Relaxed structures from a DFT study of ZrB2 (P6/mmm); AlB2-type structure, in shear on (11-22) along [11-2-3]

They can include metastable forms, forms that only their symmetry keeps from distorting, and reference structures, such as a clean host or a free molecule. Many lattices were held, and may come from another functional.

The crystal (ZrB2), relaxed in r2SCAN with its shear strain held at 1.4% and its other strains free:
{"group": "C2/m", "cell": {"a": 3.187, "b": 5.492, "c": 3.524, "beta": 90.06}, "sites": [["B", "4h", 0, 0.3335, 0.5], ["Zr", "2a", 0, 0, 0]]}

The crystal (ZrB2), relaxed in r2SCAN with its shear strain held at 3.5% and its other strains free:
{"group": "C2/m", "cell": {"a": 3.217, "b": 5.502, "c": 3.483, "beta": 90.11}, "sites": [["B", "4h", 0, 0.3337, 0.5], ["Zr", "2a", 0, 0, 0]]}

The crystal (ZrB2), relaxed in r2SCAN with its shear strain held at 7% and its other strains free:
{"group": "C2/m", "cell": {"a": 3.269, "b": 5.518, "c": 3.416, "beta": 90.11}, "sites": [["B", "4h", 0, 0.3341, 0.5], ["Zr", "2a", 0, 0, 0]]}

The crystal (ZrB2), relaxed in r2SCAN with its shear strain held at 10.5% and its other strains free:
{"group": "C2/m", "cell": {"a": 3.323, "b": 5.536, "c": 3.352, "beta": 90.03}, "sites": [["B", "4h", 0, 0.3353, 0.5], ["Zr", "2a", 0, 0, 0]]}

The crystal (ZrB2), relaxed in r2SCAN with its shear strain held at 14% and its other strains free:
{"group": "C2/m", "cell": {"a": 3.379, "b": 5.554, "c": 3.29, "beta": 90.14}, "sites": [["B", "4h", 0, 0.3364, 0.5], ["Zr", "2a", 0, 0, 0]]}

The crystal (ZrB2), relaxed in r2SCAN with its shear strain held at 17.5% and its other strains free:
{"group": "C2/m", "cell": {"a": 3.437, "b": 5.573, "c": 3.231, "beta": 90.42}, "sites": [["B", "4h", 0, 0.3376, 0.5], ["Zr", "2a", 0, 0, 0]]}

The crystal (ZrB2), relaxed in r2SCAN with its shear strain held at 21% and its other strains free:
{"group": "C2/m", "cell": {"a": 3.499, "b": 5.589, "c": 3.177, "beta": 90.79}, "sites": [["B", "4h", 0, 0.3392, 0.5], ["Zr", "2a", 0, 0, 0]]}

The crystal (ZrB2), relaxed in r2SCAN with its shear strain held at 24.5% and its other strains free:
{"group": "C2/m", "cell": {"a": 3.563, "b": 5.606, "c": 3.126, "beta": 91.26}, "sites": [["B", "4h", 0, 0.3413, 0.5], ["Zr", "2a", 0, 0, 0]]}

The crystal (ZrB2), relaxed in r2SCAN with its shear strain held at 28% and its other strains free:
{"group": "C2/m", "cell": {"a": 3.631, "b": 5.624, "c": 3.079, "beta": 91.89}, "sites": [["B", "4h", 0, 0.3428, 0.5], ["Zr", "2a", 0, 0, 0]]}

The crystal (ZrB2), relaxed in r2SCAN with its shear strain held at 31.5% and its other strains free:
{"group": "C2/m", "cell": {"a": 3.702, "b": 5.634, "c": 3.038, "beta": 92.71}, "sites": [["B", "4h", 0, 0.3446, 0.5], ["Zr", "2a", 0, 0, 0]]}

The crystal (ZrB2), relaxed in r2SCAN with its shear strain held at 38.5% and its other strains free:
{"group": "C2/m", "cell": {"a": 3.851, "b": 5.67, "c": 2.971, "beta": 94.94}, "sites": [["B", "4h", 0, 0.3488, 0.5], ["Zr", "2a", 0, 0, 0]]}

The crystal (ZrB2), relaxed in r2SCAN with its shear strain held at 35% and its other strains free:
{"group": "C2/m", "cell": {"a": 3.775, "b": 5.654, "c": 3.002, "beta": 93.75}, "sites": [["B", "4h", 0, 0.3466, 0.5], ["Zr", "2a", 0, 0, 0]]}

The crystal (ZrB2), relaxed in PBEsol with its shear strain held at 1.4% and its other strains free:
{"group": "C2/m", "cell": {"a": 3.175, "b": 5.472, "c": 3.48, "beta": 90.05}, "sites": [["B", "4h", 0, 0.3334, 0.5], ["Zr", "2a", 0, 0, 0]]}

The crystal (ZrB2), relaxed in PBEsol with its shear strain held at 3.5% and its other strains free:
{"group": "C2/m", "cell": {"a": 3.205, "b": 5.482, "c": 3.44, "beta": 90.1}, "sites": [["B", "4h", 0, 0.3336, 0.5], ["Zr", "2a", 0, 0, 0]]}

The crystal (ZrB2), relaxed in PBEsol with its shear strain held at 7% and its other strains free:
{"group": "C2/m", "cell": {"a": 3.256, "b": 5.499, "c": 3.374, "beta": 90.08}, "sites": [["B", "4h", 0, 0.3339, 0.5], ["Zr", "2a", 0, 0, 0]]}

The crystal (ZrB2), relaxed in PBEsol with its shear strain held at 10.5% and its other strains free:
{"group": "C2/m", "cell": {"a": 3.31, "b": 5.518, "c": 3.31, "beta": 90.02}, "sites": [["B", "4h", 0, 0.3346, 0.5], ["Zr", "2a", 0, 0, 0]]}

The crystal (ZrB2), relaxed in PBEsol with its shear strain held at 14% and its other strains free:
{"group": "C2/m", "cell": {"a": 3.366, "b": 5.536, "c": 3.249, "beta": 90.19}, "sites": [["B", "4h", 0, 0.3359, 0.5], ["Zr", "2a", 0, 0, 0]]}

The crystal (ZrB2), relaxed in PBEsol with its shear strain held at 17.5% and its other strains free:
{"group": "C2/m", "cell": {"a": 3.424, "b": 5.555, "c": 3.191, "beta": 90.45}, "sites": [["B", "4h", 0, 0.3372, 0.5], ["Zr", "2a", 0, 0, 0]]}

The crystal (ZrB2), relaxed in PBEsol with its shear strain held at 21% and its other strains free:
{"group": "C2/m", "cell": {"a": 3.484, "b": 5.575, "c": 3.136, "beta": 90.85}, "sites": [["B", "4h", 0, 0.3385, 0.5], ["Zr", "2a", 0, 0, 0]]}

The crystal (ZrB2), relaxed in PBEsol with its shear strain held at 24.5% and its other strains free:
{"group": "C2/m", "cell": {"a": 3.548, "b": 5.589, "c": 3.085, "beta": 91.32}, "sites": [["B", "4h", 0, 0.3403, 0.5], ["Zr", "2a", 0, 0, 0]]}

The crystal (ZrB2), relaxed in PBEsol with its shear strain held at 28% and its other strains free:
{"group": "C2/m", "cell": {"a": 3.613, "b": 5.608, "c": 3.037, "beta": 91.95}, "sites": [["B", "4h", 0, 0.3419, 0.5], ["Zr", "2a", 0, 0, 0]]}

The crystal (ZrB2), relaxed in PBEsol with its shear strain held at 31.5% and its other strains free:
{"group": "C2/m", "cell": {"a": 3.681, "b": 5.625, "c": 2.994, "beta": 92.71}, "sites": [["B", "4h", 0, 0.3435, 0.5], ["Zr", "2a", 0, 0, 0]]}

The crystal (ZrB2), relaxed in PBEsol with its shear strain held at 38.5% and its other strains free:
{"group": "C2/m", "cell": {"a": 3.825, "b": 5.668, "c": 2.922, "beta": 94.79}, "sites": [["B", "4h", 0, 0.3477, 0.5], ["Zr", "2a", 0, 0, 0]]}

The crystal (ZrB2), relaxed in PBEsol with its shear strain held at 36.75% and its other strains free:
{"group": "C2/m", "cell": {"a": 3.788, "b": 5.655, "c": 2.938, "beta": 94.24}, "sites": [["B", "4h", 0, 0.3466, 0.5], ["Zr", "2a", 0, 0, 0]]}

The crystal (ZrB2), relaxed in PBEsol with its shear strain held at 35% and its other strains free:
{"group": "C2/m", "cell": {"a": 3.752, "b": 5.645, "c": 2.956, "beta": 93.71}, "sites": [["B", "4h", 0, 0.3456, 0.5], ["Zr", "2a", 0, 0, 0]]}

The crystal (ZrB2), relaxed in RPBE with its shear strain held at 1.4% and its other strains free:
{"group": "C2/m", "cell": {"a": 3.207, "b": 5.526, "c": 3.533, "beta": 90.06}, "sites": [["B", "4g", 0, 0.3334, 0], ["Zr", "2c", 0, 0, 0.5]]}

The crystal (ZrB2), relaxed in RPBE with its shear strain held at 3.5% and its other strains free:
{"group": "C2/m", "cell": {"a": 3.237, "b": 5.535, "c": 3.491, "beta": 90.11}, "sites": [["B", "4g", 0, 0.3336, 0], ["Zr", "2c", 0, 0, 0.5]]}

The crystal (ZrB2), relaxed in RPBE with its shear strain held at 7% and its other strains free:
{"group": "C2/m", "cell": {"a": 3.289, "b": 5.552, "c": 3.425, "beta": 90.11}, "sites": [["B", "4g", 0, 0.3341, 0], ["Zr", "2c", 0, 0, 0.5]]}

The crystal (ZrB2), relaxed in RPBE with its shear strain held at 10.5% and its other strains free:
{"group": "Cmmm", "cell": {"a": 3.343, "b": 5.567, "c": 3.36}, "sites": [["B", "4j", 0, 0.165, 0.5], ["Zr", "2b", 0, 0.5, 0]]}

The crystal (ZrB2), relaxed in RPBE with its shear strain held at 14% and its other strains free:
{"group": "C2/m", "cell": {"a": 3.4, "b": 5.588, "c": 3.299, "beta": 90.17}, "sites": [["B", "4h", 0, 0.3364, 0.5], ["Zr", "2a", 0, 0, 0]]}

The crystal (ZrB2), relaxed in RPBE with its shear strain held at 17.5% and its other strains free:
{"group": "C2/m", "cell": {"a": 3.459, "b": 5.604, "c": 3.24, "beta": 90.44}, "sites": [["B", "4h", 0, 0.3375, 0.5], ["Zr", "2a", 0, 0, 0]]}

The crystal (ZrB2), relaxed in RPBE with its shear strain held at 21% and its other strains free:
{"group": "C2/m", "cell": {"a": 3.521, "b": 5.622, "c": 3.185, "beta": 90.83}, "sites": [["B", "4h", 0, 0.3389, 0.5], ["Zr", "2a", 0, 0, 0]]}

The crystal (ZrB2), relaxed in RPBE with its shear strain held at 24.5% and its other strains free:
{"group": "C2/m", "cell": {"a": 3.586, "b": 5.638, "c": 3.135, "beta": 91.32}, "sites": [["B", "4h", 0, 0.3409, 0.5], ["Zr", "2a", 0, 0, 0]]}

The crystal (ZrB2), relaxed in RPBE with its shear strain held at 28% and its other strains free:
{"group": "C2/m", "cell": {"a": 3.654, "b": 5.656, "c": 3.089, "beta": 91.95}, "sites": [["B", "4h", 0, 0.3426, 0.5], ["Zr", "2a", 0, 0, 0]]}

The crystal (ZrB2), relaxed in RPBE with its shear strain held at 31.5% and its other strains free:
{"group": "C2/m", "cell": {"a": 3.725, "b": 5.67, "c": 3.047, "beta": 92.8}, "sites": [["B", "4h", 0, 0.3443, 0.5], ["Zr", "2a", 0, 0, 0]]}

The crystal (ZrB2), relaxed in RPBE with its shear strain held at 38.5% and its other strains free:
{"group": "C2/m", "cell": {"a": 3.877, "b": 5.704, "c": 2.982, "beta": 95.06}, "sites": [["B", "4h", 0, 0.3484, 0.5], ["Zr", "2a", 0, 0, 0]]}

The crystal (ZrB2), relaxed in RPBE with its shear strain held at 35% and its other strains free:
{"group": "C2/m", "cell": {"a": 3.8, "b": 5.686, "c": 3.012, "beta": 93.84}, "sites": [["B", "4h", 0, 0.3463, 0.5], ["Zr", "2a", 0, 0, 0]]}
